Relaxed structures from a DFT study of these cases:
- a 2-atom Ta cluster on bare θ-TaN(0001), ending in Ta
- a single Ta adatom on bare θ-TaN(0001), ending in Ta
- a 3-atom Ta cluster on bare θ-TaN(0001), ending in Ta
- a 4-atom Ta cluster on bare θ-TaN(0001), ending in Ta
- a 5-atom Ta cluster on bare θ-TaN(0001), ending in Ta
- a 6-atom Ta cluster on bare θ-TaN(0001), ending in Ta

They can include metastable forms and reference structures, such as a clean host or a free molecule. Learned potentials proposed many of the starting structures, and made any amorphous part.

A slab (N36Ta52), relaxed in PBEsol with the first 36 atoms held:
88
Lattice="10.1499 0 0 -5.0749 8.79 0 0 0 27.1" pbc="T T F"
Ta 0 0 2
Ta 5.075 0 2
Ta 2.537 1.465 2
Ta 7.612 1.465 2
Ta 0 2.93 2
Ta 5.075 2.93 2
Ta -2.538 4.395 2
Ta 2.537 4.395 2
Ta 0 5.86 2
Ta 5.075 5.86 2
Ta -2.538 7.325 2
Ta 2.537 7.325 2
N 3.383 0 3.44
N 8.458 0 3.44
N 0.846 1.465 3.44
N 5.921 1.465 3.44
N -1.692 2.93 3.44
N 3.383 2.93 3.44
N 0.846 4.395 3.44
N 5.921 4.395 3.44
N -1.692 5.86 3.44
N 3.383 5.86 3.44
N -4.229 7.325 3.44
N 0.846 7.325 3.44
Ta 0 0 4.88
Ta 5.075 0 4.88
Ta 2.537 1.465 4.88
Ta 7.612 1.465 4.88
Ta 0 2.93 4.88
Ta 5.075 2.93 4.88
Ta -2.538 4.395 4.88
Ta 2.537 4.395 4.88
Ta 0 5.86 4.88
Ta 5.075 5.86 4.88
Ta -2.538 7.325 4.88
Ta 2.537 7.325 4.88
N 3.382 -0.001 6.317
N 8.458 0.001 6.318
N 0.846 1.465 6.321
N 5.922 1.466 6.317
N -1.69 2.933 6.319
N 3.385 2.927 6.319
N 0.847 4.394 6.317
N 5.921 4.395 6.321
N -1.693 5.861 6.317
N 3.383 5.859 6.318
N 0.846 7.325 6.318
N 5.917 7.325 6.318
Ta 5.075 0.001 7.751
Ta 10.148 0.001 7.76
Ta 2.537 1.463 7.76
Ta 7.615 1.47 7.754
Ta 0.001 2.931 7.759
Ta 5.076 2.929 7.759
Ta -2.538 4.397 7.759
Ta 2.54 4.39 7.754
Ta 0 5.86 7.751
Ta 5.073 5.859 7.76
Ta -2.544 7.325 7.753
Ta 2.537 7.325 7.752
N 3.36 0.004 9.163
N 8.472 0.018 9.165
N 0.846 1.466 9.178
N 5.929 1.487 9.164
N -1.684 2.943 9.16
N 3.391 2.916 9.16
N 0.854 4.373 9.164
N 5.921 4.395 9.178
N 3.397 5.842 9.165
N -1.715 5.856 9.163
N 0.846 7.325 9.176
N 5.904 7.325 9.159
Ta 0.003 0.007 10.641
Ta 5.052 0.037 10.607
Ta 2.529 1.463 10.641
Ta 7.632 1.496 10.601
Ta 0.007 2.925 10.641
Ta 5.083 2.935 10.641
Ta 2.557 4.363 10.601
Ta 7.604 4.397 10.641
Ta -0.023 5.823 10.607
Ta 5.078 5.853 10.641
Ta -2.574 7.325 10.6
Ta 2.582 7.325 10.61
Ta 6.764 0.019 12.784
Ta 1.686 5.835 12.784
Ta -0.895 7.325 12.78
Ta 0.818 7.323 14.54

A slab (N36Ta52, net moment 5 μB), relaxed in r2SCAN+rVV10 with the first 36 atoms held:
88
Lattice="10.1499 0 0 -5.0749 8.79 0 0 0 27.1" pbc="T T F"
Ta 0 0 2
Ta 5.075 0 2
Ta 2.537 1.465 2
Ta 7.612 1.465 2
Ta 0 2.93 2
Ta 5.075 2.93 2
Ta -2.538 4.395 2
Ta 2.537 4.395 2
Ta 0 5.86 2
Ta 5.075 5.86 2
Ta -2.538 7.325 2
Ta 2.537 7.325 2
N 3.383 0 3.44
N 8.458 0 3.44
N 0.846 1.465 3.44
N 5.921 1.465 3.44
N -1.692 2.93 3.44
N 3.383 2.93 3.44
N 0.846 4.395 3.44
N 5.921 4.395 3.44
N -1.692 5.86 3.44
N 3.383 5.86 3.44
N -4.229 7.325 3.44
N 0.846 7.325 3.44
Ta 0 0 4.88
Ta 5.075 0 4.88
Ta 2.537 1.465 4.88
Ta 7.612 1.465 4.88
Ta 0 2.93 4.88
Ta 5.075 2.93 4.88
Ta -2.538 4.395 4.88
Ta 2.537 4.395 4.88
Ta 0 5.86 4.88
Ta 5.075 5.86 4.88
Ta -2.538 7.325 4.88
Ta 2.537 7.325 4.88
N 3.38 0.003 6.319
N 0.844 1.465 6.326
N 5.923 1.466 6.32
N -1.691 2.927 6.324
N 3.381 2.933 6.324
N 0.848 4.393 6.325
N 5.92 4.397 6.322
N -1.691 5.857 6.32
N 3.383 5.861 6.328
N 0.85 7.324 6.323
N 5.917 7.327 6.323
N 3.384 8.789 6.328
Ta 5.077 0.001 7.752
Ta 10.147 0 7.778
Ta 2.532 1.471 7.767
Ta 7.615 1.462 7.771
Ta 0.003 2.927 7.774
Ta 5.075 2.934 7.761
Ta -2.536 4.391 7.761
Ta 2.538 4.396 7.777
Ta 0.006 5.858 7.762
Ta 5.072 5.864 7.772
Ta -2.54 7.324 7.754
Ta 2.539 7.326 7.779
N 3.366 0.01 9.159
N 8.456 0.001 9.208
N 0.83 1.468 9.199
N 5.935 1.472 9.174
N 3.381 2.944 9.193
N 8.473 2.9 9.183
N 0.852 4.384 9.19
N 5.915 4.413 9.162
N -1.677 5.843 9.16
N 3.39 5.858 9.211
N 0.855 7.32 9.187
N 5.906 7.324 9.186
Ta 5.03 0.018 10.6
Ta 5.096 2.978 10.627
Ta -2.516 4.366 10.628
Ta -2.528 7.29 10.626
Ta 7.604 1.431 10.672
Ta 2.515 1.488 10.667
Ta -0.029 2.923 10.675
Ta 2.543 4.421 10.678
Ta 0.007 5.837 10.655
Ta 5.087 5.855 10.672
Ta 2.537 7.31 10.683
Ta 5.069 8.785 10.672
Ta 4.378 1.573 12.797
Ta -1.884 5.726 12.834
Ta 0.109 7.485 12.885
Ta -2.439 8.53 12.936

A slab (N36Ta52), relaxed in RPBE with the first 36 atoms held:
88
Lattice="10.1499 0 0 -5.0749 8.79 0 0 0 27.1" pbc="T T F"
Ta 0 0 2
Ta 5.075 0 2
Ta 2.537 1.465 2
Ta 7.612 1.465 2
Ta 0 2.93 2
Ta 5.075 2.93 2
Ta -2.538 4.395 2
Ta 2.537 4.395 2
Ta 0 5.86 2
Ta 5.075 5.86 2
Ta -2.538 7.325 2
Ta 2.537 7.325 2
N 3.383 0 3.44
N 8.458 0 3.44
N 0.846 1.465 3.44
N 5.921 1.465 3.44
N -1.692 2.93 3.44
N 3.383 2.93 3.44
N 0.846 4.395 3.44
N 5.921 4.395 3.44
N -1.692 5.86 3.44
N 3.383 5.86 3.44
N -4.229 7.325 3.44
N 0.846 7.325 3.44
Ta 0 0 4.88
Ta 5.075 0 4.88
Ta 2.537 1.465 4.88
Ta 7.612 1.465 4.88
Ta 0 2.93 4.88
Ta 5.075 2.93 4.88
Ta -2.538 4.395 4.88
Ta 2.537 4.395 4.88
Ta 0 5.86 4.88
Ta 5.075 5.86 4.88
Ta -2.538 7.325 4.88
Ta 2.537 7.325 4.88
N 3.381 0.002 6.343
N 0.844 1.466 6.349
N 5.923 1.466 6.342
N -1.691 2.927 6.347
N 3.381 2.932 6.346
N 0.848 4.394 6.347
N 5.92 4.396 6.344
N -1.691 5.857 6.343
N 3.383 5.861 6.35
N 0.849 7.324 6.346
N 5.918 7.327 6.345
N 3.384 8.789 6.35
Ta 5.077 0.001 7.797
Ta 10.148 0.001 7.822
Ta 2.533 1.47 7.814
Ta 7.615 1.462 7.814
Ta 0.003 2.927 7.818
Ta 5.074 2.933 7.804
Ta -2.536 4.391 7.805
Ta 2.538 4.396 7.82
Ta 0.005 5.858 7.808
Ta 5.072 5.865 7.814
Ta -2.54 7.324 7.799
Ta 2.539 7.327 7.822
N 3.366 0.009 9.228
N 5.934 1.468 9.238
N 8.471 2.901 9.25
N 5.914 4.411 9.226
N -1.68 5.842 9.231
N 8.457 0.001 9.276
N 0.835 1.47 9.269
N 3.377 2.944 9.257
N 0.852 4.386 9.257
N 3.39 5.859 9.277
N 0.855 7.319 9.255
N 5.911 7.325 9.252
Ta 5.034 0.018 10.69
Ta 5.091 2.978 10.706
Ta 7.627 4.366 10.718
Ta 0.005 5.838 10.743
Ta -2.532 7.295 10.715
Ta 7.601 1.434 10.757
Ta 2.523 1.477 10.769
Ta -0.027 2.921 10.759
Ta 2.545 4.417 10.761
Ta 5.086 5.858 10.752
Ta 2.541 7.311 10.766
Ta -5.073 8.788 10.752
Ta 4.47 1.557 12.932
Ta -1.858 5.722 12.975
Ta 0.128 7.484 13.033
Ta -2.42 8.521 13.098

A slab (N36Ta52, net moment 4.2 μB), relaxed in r2SCAN+rVV10 with the first 36 atoms held:
88
Lattice="10.1499 0 0 -5.0749 8.79 0 0 0 27.1" pbc="T T F"
Ta 0 0 2
Ta 5.075 0 2
Ta 2.537 1.465 2
Ta 7.612 1.465 2
Ta 0 2.93 2
Ta 5.075 2.93 2
Ta -2.538 4.395 2
Ta 2.537 4.395 2
Ta 0 5.86 2
Ta 5.075 5.86 2
Ta -2.538 7.325 2
Ta 2.537 7.325 2
N 3.383 0 3.44
N 8.458 0 3.44
N 0.846 1.465 3.44
N 5.921 1.465 3.44
N -1.692 2.93 3.44
N 3.383 2.93 3.44
N 0.846 4.395 3.44
N 5.921 4.395 3.44
N -1.692 5.86 3.44
N 3.383 5.86 3.44
N -4.229 7.325 3.44
N 0.846 7.325 3.44
Ta 0 0 4.88
Ta 5.075 0 4.88
Ta 2.537 1.465 4.88
Ta 7.612 1.465 4.88
Ta 0 2.93 4.88
Ta 5.075 2.93 4.88
Ta -2.538 4.395 4.88
Ta 2.537 4.395 4.88
Ta 0 5.86 4.88
Ta 5.075 5.86 4.88
Ta -2.538 7.325 4.88
Ta 2.537 7.325 4.88
N 3.382 0 6.323
N 8.459 0.001 6.323
N 0.846 1.465 6.327
N 5.921 1.466 6.323
N -1.69 2.933 6.324
N 3.385 2.927 6.324
N 0.846 4.394 6.323
N 5.921 4.395 6.326
N -1.693 5.86 6.323
N 3.384 5.859 6.323
N 0.846 7.325 6.324
N 5.917 7.325 6.324
Ta 5.075 0 7.763
Ta 10.148 0.001 7.771
Ta 2.537 1.463 7.771
Ta 7.615 1.47 7.765
Ta 0.001 2.931 7.771
Ta 5.076 2.929 7.771
Ta -2.538 4.397 7.771
Ta 2.54 4.39 7.765
Ta 0 5.86 7.763
Ta 5.073 5.859 7.771
Ta -2.543 7.325 7.764
Ta 2.537 7.325 7.764
N 3.361 0.004 9.18
N 8.473 0.017 9.18
N 0.846 1.465 9.195
N 5.928 1.486 9.18
N -1.685 2.942 9.177
N 3.39 2.919 9.177
N 0.854 4.374 9.18
N 5.92 4.395 9.195
N 3.398 5.843 9.18
N -1.714 5.856 9.18
N 0.846 7.325 9.196
N 5.907 7.325 9.177
Ta 5.051 0.041 10.637
Ta 7.631 1.499 10.625
Ta 2.556 4.361 10.625
Ta -0.024 5.82 10.637
Ta -2.578 7.325 10.625
Ta 2.585 7.325 10.637
Ta 0.005 0.007 10.671
Ta 2.528 1.466 10.67
Ta 0.003 2.922 10.671
Ta 5.078 2.938 10.671
Ta 7.603 4.395 10.67
Ta 5.08 5.853 10.671
Ta 6.785 0.03 12.816
Ta 1.711 5.829 12.816
Ta -0.879 7.324 12.814
Ta 0.847 7.325 14.572

A slab (N36Ta52), relaxed in RPBE with the first 36 atoms held:
88
Lattice="10.1499 0 0 -5.0749 8.79 0 0 0 27.1" pbc="T T F"
Ta 0 0 2
Ta 5.075 0 2
Ta 2.537 1.465 2
Ta 7.612 1.465 2
Ta 0 2.93 2
Ta 5.075 2.93 2
Ta -2.538 4.395 2
Ta 2.537 4.395 2
Ta 0 5.86 2
Ta 5.075 5.86 2
Ta -2.538 7.325 2
Ta 2.537 7.325 2
N 3.383 0 3.44
N 8.458 0 3.44
N 0.846 1.465 3.44
N 5.921 1.465 3.44
N -1.692 2.93 3.44
N 3.383 2.93 3.44
N 0.846 4.395 3.44
N 5.921 4.395 3.44
N -1.692 5.86 3.44
N 3.383 5.86 3.44
N -4.229 7.325 3.44
N 0.846 7.325 3.44
Ta 0 0 4.88
Ta 5.075 0 4.88
Ta 2.537 1.465 4.88
Ta 7.612 1.465 4.88
Ta 0 2.93 4.88
Ta 5.075 2.93 4.88
Ta -2.538 4.395 4.88
Ta 2.537 4.395 4.88
Ta 0 5.86 4.88
Ta 5.075 5.86 4.88
Ta -2.538 7.325 4.88
Ta 2.537 7.325 4.88
N 3.382 0 6.346
N 8.458 0.001 6.346
N 0.846 1.465 6.349
N 5.921 1.466 6.346
N -1.69 2.933 6.347
N 3.385 2.928 6.347
N 0.846 4.394 6.346
N 5.92 4.395 6.349
N -1.693 5.86 6.346
N 3.383 5.859 6.346
N 0.846 7.325 6.346
N 5.918 7.325 6.347
Ta 5.075 0 7.809
Ta 10.148 0.001 7.814
Ta 2.537 1.463 7.814
Ta 7.614 1.469 7.809
Ta 0.001 2.931 7.814
Ta 5.076 2.929 7.814
Ta -2.538 4.397 7.814
Ta 2.539 4.391 7.809
Ta 0 5.86 7.808
Ta 5.073 5.859 7.814
Ta -2.542 7.325 7.809
Ta 2.537 7.325 7.808
N 3.364 0.004 9.249
N 8.471 0.015 9.249
N 5.927 1.484 9.249
N -1.685 2.942 9.243
N 3.39 2.918 9.243
N 0.852 4.376 9.249
N 3.396 5.845 9.249
N -1.711 5.856 9.249
N 5.907 7.325 9.243
N 0.845 1.465 9.262
N 5.92 4.395 9.262
N 0.846 7.325 9.262
Ta 5.052 0.037 10.731
Ta 7.633 1.501 10.709
Ta 2.558 4.359 10.71
Ta -0.022 5.823 10.731
Ta -2.579 7.325 10.71
Ta 2.58 7.324 10.731
Ta 0.002 0.008 10.754
Ta 2.529 1.462 10.754
Ta 0.006 2.924 10.753
Ta 5.081 2.936 10.754
Ta 7.604 4.398 10.754
Ta 5.077 5.852 10.754
Ta 6.79 0.039 12.954
Ta 1.713 5.821 12.955
Ta -0.89 7.325 12.957
Ta 0.848 7.327 14.762

A slab (N36Ta53), relaxed in PBEsol with the first 36 atoms held:
89
Lattice="10.1499 0 0 -5.0749 8.79 0 0 0 27.1" pbc="T T F"
Ta 0 0 2
Ta 5.075 0 2
Ta 2.537 1.465 2
Ta 7.612 1.465 2
Ta 0 2.93 2
Ta 5.075 2.93 2
Ta -2.538 4.395 2
Ta 2.537 4.395 2
Ta 0 5.86 2
Ta 5.075 5.86 2
Ta -2.538 7.325 2
Ta 2.537 7.325 2
N 3.383 0 3.44
N 8.458 0 3.44
N 0.846 1.465 3.44
N 5.921 1.465 3.44
N -1.692 2.93 3.44
N 3.383 2.93 3.44
N 0.846 4.395 3.44
N 5.921 4.395 3.44
N -1.692 5.86 3.44
N 3.383 5.86 3.44
N -4.229 7.325 3.44
N 0.846 7.325 3.44
Ta 0 0 4.88
Ta 5.075 0 4.88
Ta 2.537 1.465 4.88
Ta 7.612 1.465 4.88
Ta 0 2.93 4.88
Ta 5.075 2.93 4.88
Ta -2.538 4.395 4.88
Ta 2.537 4.395 4.88
Ta 0 5.86 4.88
Ta 5.075 5.86 4.88
Ta -2.538 7.325 4.88
Ta 2.537 7.325 4.88
N 3.383 0.002 6.322
N 8.46 0.007 6.314
N 0.847 1.467 6.32
N 5.919 1.467 6.324
N 3.385 2.926 6.319
N 8.457 2.931 6.322
N 0.842 4.392 6.318
N 5.923 4.392 6.319
N -1.694 5.86 6.32
N 3.385 5.857 6.31
N -4.225 7.326 6.318
N 0.839 7.327 6.314
Ta 2.536 4.391 7.742
Ta 5.079 5.86 7.742
Ta 2.533 7.332 7.726
Ta 0.001 0.006 7.754
Ta 5.073 0.004 7.763
Ta 2.54 1.466 7.767
Ta 7.609 1.469 7.763
Ta -0.001 2.927 7.763
Ta 5.075 2.929 7.768
Ta 7.609 4.393 7.767
Ta -0.006 5.862 7.754
Ta -2.534 7.324 7.763
N 3.381 5.863 9.114
N 3.395 0.024 9.186
N 8.462 0.018 9.162
N 0.864 1.461 9.164
N 5.918 1.469 9.186
N 3.384 2.916 9.178
N 8.432 2.932 9.185
N 0.838 4.396 9.162
N 5.933 4.387 9.178
N -1.697 5.843 9.164
N -4.226 7.332 9.162
N 0.829 7.331 9.162
Ta 2.55 7.304 10.528
Ta 5.089 0.01 10.647
Ta 7.596 1.458 10.646
Ta -0.029 2.932 10.631
Ta 5.075 2.929 10.646
Ta 2.532 4.408 10.611
Ta -0.007 5.837 10.636
Ta 5.066 5.87 10.611
Ta -2.525 7.35 10.631
Ta -5.051 8.784 10.637
Ta 2.545 1.463 10.661
Ta 7.611 4.387 10.661
Ta 1.035 4.132 12.811
Ta 6.054 7.029 12.811
Ta 3.697 5.315 12.931
Ta 1.318 6.724 12.871
Ta 3.668 8.079 12.87

A slab (N36Ta53), relaxed in PBEsol with the first 36 atoms held:
89
Lattice="10.1499 0 0 -5.0749 8.79 0 0 0 27.1" pbc="T T F"
Ta 0 0 2
Ta 5.075 0 2
Ta 2.537 1.465 2
Ta 7.612 1.465 2
Ta 0 2.93 2
Ta 5.075 2.93 2
Ta -2.538 4.395 2
Ta 2.537 4.395 2
Ta 0 5.86 2
Ta 5.075 5.86 2
Ta -2.538 7.325 2
Ta 2.537 7.325 2
N 3.383 0 3.44
N 8.458 0 3.44
N 0.846 1.465 3.44
N 5.921 1.465 3.44
N -1.692 2.93 3.44
N 3.383 2.93 3.44
N 0.846 4.395 3.44
N 5.921 4.395 3.44
N -1.692 5.86 3.44
N 3.383 5.86 3.44
N -4.229 7.325 3.44
N 0.846 7.325 3.44
Ta 0 0 4.88
Ta 5.075 0 4.88
Ta 2.537 1.465 4.88
Ta 7.612 1.465 4.88
Ta 0 2.93 4.88
Ta 5.075 2.93 4.88
Ta -2.538 4.395 4.88
Ta 2.537 4.395 4.88
Ta 0 5.86 4.88
Ta 5.075 5.86 4.88
Ta -2.538 7.325 4.88
Ta 2.537 7.325 4.88
N 3.382 0.001 6.319
N 8.459 0.004 6.312
N 0.847 1.464 6.318
N 5.919 1.467 6.319
N -1.693 2.932 6.318
N 3.384 2.929 6.32
N 0.848 4.392 6.315
N 5.921 4.394 6.32
N -1.695 5.859 6.315
N 3.386 5.854 6.315
N 0.843 7.329 6.311
N 5.92 7.325 6.319
Ta 0 5.859 7.738
Ta 2.541 7.326 7.731
Ta 0.002 0.003 7.756
Ta 5.072 0.006 7.756
Ta 2.542 1.464 7.766
Ta 7.612 1.471 7.758
Ta 0.001 2.927 7.754
Ta 5.074 2.927 7.768
Ta 2.54 4.388 7.757
Ta 7.608 4.396 7.763
Ta 5.076 5.856 7.761
Ta -2.54 7.324 7.758
N 0.846 7.342 9.131
N 3.371 0.007 9.185
N 8.472 0.021 9.152
N 0.857 1.446 9.174
N 5.919 1.477 9.189
N 3.392 2.911 9.177
N 8.443 2.943 9.163
N 0.848 4.38 9.152
N 5.928 4.38 9.188
N 3.395 5.839 9.155
N -1.7 5.853 9.169
N 5.91 7.334 9.16
Ta 2.578 7.33 10.544
Ta 2.509 1.464 10.649
Ta 7.615 1.505 10.62
Ta -0.011 2.91 10.612
Ta 5.071 2.951 10.646
Ta 0.022 5.859 10.576
Ta 5.082 5.851 10.641
Ta -2.584 7.335 10.609
Ta 5.065 8.78 10.644
Ta -2.516 4.404 10.659
Ta 2.518 4.392 10.677
Ta -0.009 8.78 10.662
Ta 0.58 4.43 12.799
Ta 3.206 6.005 12.822
Ta -0.85 7.043 12.815
Ta 1.704 8.471 12.817
Ta 1.166 6.373 14.312

A slab (N36Ta53), relaxed in PBEsol with the first 36 atoms held:
89
Lattice="10.1499 0 0 -5.0749 8.79 0 0 0 27.1" pbc="T T F"
Ta 0 0 2
Ta 5.075 0 2
Ta 2.537 1.465 2
Ta 7.612 1.465 2
Ta 0 2.93 2
Ta 5.075 2.93 2
Ta -2.538 4.395 2
Ta 2.537 4.395 2
Ta 0 5.86 2
Ta 5.075 5.86 2
Ta -2.538 7.325 2
Ta 2.537 7.325 2
N 3.383 0 3.44
N 8.458 0 3.44
N 0.846 1.465 3.44
N 5.921 1.465 3.44
N -1.692 2.93 3.44
N 3.383 2.93 3.44
N 0.846 4.395 3.44
N 5.921 4.395 3.44
N -1.692 5.86 3.44
N 3.383 5.86 3.44
N -4.229 7.325 3.44
N 0.846 7.325 3.44
Ta 0 0 4.88
Ta 5.075 0 4.88
Ta 2.537 1.465 4.88
Ta 7.612 1.465 4.88
Ta 0 2.93 4.88
Ta 5.075 2.93 4.88
Ta -2.538 4.395 4.88
Ta 2.537 4.395 4.88
Ta 0 5.86 4.88
Ta 5.075 5.86 4.88
Ta -2.538 7.325 4.88
Ta 2.537 7.325 4.88
N 3.38 0 6.314
N 8.461 0.005 6.315
N 0.846 1.466 6.32
N 5.923 1.468 6.315
N -1.691 2.931 6.32
N 3.382 2.928 6.318
N 0.844 4.393 6.32
N 5.922 4.396 6.318
N -1.692 5.859 6.32
N 3.384 5.856 6.312
N -4.23 7.325 6.319
N 0.843 7.322 6.31
Ta 5.075 0.001 7.737
Ta 2.541 7.324 7.731
Ta 0.001 0.004 7.761
Ta 2.533 1.464 7.762
Ta 7.615 1.472 7.758
Ta -0.001 2.933 7.769
Ta 5.076 2.933 7.755
Ta -2.533 4.396 7.767
Ta 2.537 4.389 7.758
Ta -0.002 5.854 7.756
Ta 5.077 5.857 7.757
Ta -2.54 7.326 7.759
N 0.845 7.309 9.131
N 3.374 0.007 9.168
N 8.47 0.02 9.155
N 0.852 1.48 9.186
N 5.923 1.48 9.151
N 3.368 2.917 9.163
N -1.682 2.951 9.178
N 0.845 4.383 9.189
N 5.932 4.414 9.175
N 3.397 5.84 9.153
N -1.704 5.853 9.186
N 5.911 7.315 9.16
Ta 2.578 7.32 10.545
Ta 0.009 0.007 10.639
Ta 5.091 0.002 10.571
Ta -0.002 2.912 10.645
Ta 5.063 2.948 10.614
Ta 2.541 4.355 10.62
Ta 7.584 4.396 10.649
Ta 5.067 5.867 10.643
Ta -2.585 7.314 10.611
Ta 2.557 1.457 10.658
Ta 7.593 1.465 10.679
Ta -0.006 5.872 10.662
Ta 5.664 1.421 12.799
Ta 1.715 6.183 12.828
Ta -0.817 7.598 12.822
Ta 3.222 8.644 12.823
Ta 1.198 8.302 14.326

A slab (N36Ta53, net moment 4.8 μB), relaxed in r2SCAN+rVV10 with the first 36 atoms held:
89
Lattice="10.1499 0 0 -5.0749 8.79 0 0 0 27.1" pbc="T T F"
Ta 0 0 2
Ta 5.075 0 2
Ta 2.537 1.465 2
Ta 7.612 1.465 2
Ta 0 2.93 2
Ta 5.075 2.93 2
Ta -2.538 4.395 2
Ta 2.537 4.395 2
Ta 0 5.86 2
Ta 5.075 5.86 2
Ta -2.538 7.325 2
Ta 2.537 7.325 2
N 3.383 0 3.44
N 8.458 0 3.44
N 0.846 1.465 3.44
N 5.921 1.465 3.44
N -1.692 2.93 3.44
N 3.383 2.93 3.44
N 0.846 4.395 3.44
N 5.921 4.395 3.44
N -1.692 5.86 3.44
N 3.383 5.86 3.44
N -4.229 7.325 3.44
N 0.846 7.325 3.44
Ta 0 0 4.88
Ta 5.075 0 4.88
Ta 2.537 1.465 4.88
Ta 7.612 1.465 4.88
Ta 0 2.93 4.88
Ta 5.075 2.93 4.88
Ta -2.538 4.395 4.88
Ta 2.537 4.395 4.88
Ta 0 5.86 4.88
Ta 5.075 5.86 4.88
Ta -2.538 7.325 4.88
Ta 2.537 7.325 4.88
N 3.384 0.002 6.328
N 8.46 0.006 6.321
N 0.847 1.466 6.326
N 5.92 1.467 6.329
N 3.385 2.926 6.325
N 8.456 2.93 6.328
N 0.842 4.393 6.324
N 5.923 4.392 6.325
N -1.694 5.86 6.326
N 3.384 5.858 6.316
N -4.226 7.327 6.324
N 0.84 7.327 6.321
Ta 2.534 7.332 7.742
Ta 0.001 0.005 7.767
Ta 5.074 0.004 7.774
Ta 2.541 1.466 7.778
Ta 7.61 1.468 7.774
Ta -0.001 2.927 7.772
Ta 5.076 2.928 7.778
Ta 2.536 4.392 7.752
Ta 7.609 4.393 7.778
Ta -0.005 5.862 7.767
Ta 5.078 5.86 7.752
Ta -2.534 7.325 7.772
N 3.378 5.868 9.136
N 3.396 0.024 9.2
N 8.461 0.016 9.185
N 0.864 1.462 9.184
N 5.919 1.468 9.206
N 3.386 2.916 9.195
N 8.431 2.93 9.2
N 0.837 4.395 9.179
N 5.932 4.385 9.195
N -1.698 5.843 9.184
N -4.225 7.333 9.179
N 0.83 7.33 9.185
Ta -0.033 2.93 10.646
Ta 2.532 4.403 10.628
Ta 5.071 5.869 10.628
Ta 2.548 7.307 10.572
Ta -2.521 7.354 10.646
Ta 5.088 0.006 10.674
Ta 2.542 1.46 10.691
Ta 7.6 1.457 10.674
Ta 5.08 2.92 10.677
Ta 7.614 4.389 10.691
Ta -0.009 5.835 10.669
Ta -5.049 8.785 10.669
Ta 1.081 4.053 12.851
Ta 3.741 5.24 12.942
Ta 1.342 6.654 12.929
Ta 6.1 6.951 12.851
Ta 3.716 8.025 12.929

A slab (N36Ta53), relaxed in RPBE with the first 36 atoms held:
89
Lattice="10.1499 0 0 -5.0749 8.79 0 0 0 27.1" pbc="T T F"
Ta 0 0 2
Ta 5.075 0 2
Ta 2.537 1.465 2
Ta 7.612 1.465 2
Ta 0 2.93 2
Ta 5.075 2.93 2
Ta -2.538 4.395 2
Ta 2.537 4.395 2
Ta 0 5.86 2
Ta 5.075 5.86 2
Ta -2.538 7.325 2
Ta 2.537 7.325 2
N 3.383 0 3.44
N 8.458 0 3.44
N 0.846 1.465 3.44
N 5.921 1.465 3.44
N -1.692 2.93 3.44
N 3.383 2.93 3.44
N 0.846 4.395 3.44
N 5.921 4.395 3.44
N -1.692 5.86 3.44
N 3.383 5.86 3.44
N -4.229 7.325 3.44
N 0.846 7.325 3.44
Ta 0 0 4.88
Ta 5.075 0 4.88
Ta 2.537 1.465 4.88
Ta 7.612 1.465 4.88
Ta 0 2.93 4.88
Ta 5.075 2.93 4.88
Ta -2.538 4.395 4.88
Ta 2.537 4.395 4.88
Ta 0 5.86 4.88
Ta 5.075 5.86 4.88
Ta -2.538 7.325 4.88
Ta 2.537 7.325 4.88
N 3.383 0.002 6.349
N 8.459 0.005 6.342
N 0.847 1.467 6.348
N 3.384 2.927 6.347
N 8.456 2.931 6.349
N 0.843 4.393 6.346
N 5.923 4.393 6.347
N -1.694 5.86 6.348
N 3.384 5.858 6.34
N -4.226 7.326 6.346
N 0.841 7.327 6.342
N 5.919 1.467 6.351
Ta 0.001 0.004 7.809
Ta 5.074 0.004 7.817
Ta 2.54 1.467 7.821
Ta 7.61 1.468 7.817
Ta 0 2.927 7.816
Ta 5.075 2.929 7.822
Ta 2.536 4.393 7.801
Ta 7.609 4.394 7.821
Ta -0.004 5.861 7.809
Ta 5.077 5.86 7.801
Ta -2.535 7.324 7.816
Ta 2.534 7.33 7.787
N 8.461 0.016 9.248
N 0.861 1.46 9.245
N 0.839 4.394 9.249
N -1.695 5.844 9.245
N 3.382 5.863 9.207
N -4.225 7.331 9.249
N 0.83 7.33 9.248
N 3.395 0.023 9.267
N 5.918 1.47 9.269
N 3.383 2.919 9.263
N 8.432 2.931 9.267
N 5.931 4.39 9.263
Ta -0.031 2.925 10.735
Ta 2.531 4.403 10.736
Ta 5.071 5.87 10.737
Ta -2.519 7.349 10.735
Ta 2.547 7.309 10.651
Ta 5.086 0.013 10.756
Ta 2.544 1.462 10.771
Ta 7.595 1.461 10.756
Ta 5.076 2.929 10.755
Ta 7.611 4.387 10.771
Ta -0.009 5.835 10.751
Ta -5.049 8.785 10.751
Ta 1.02 4.099 12.982
Ta 1.295 6.729 13.044
Ta 6.09 7.027 12.982
Ta 3.675 8.103 13.044
Ta 3.702 5.307 13.106
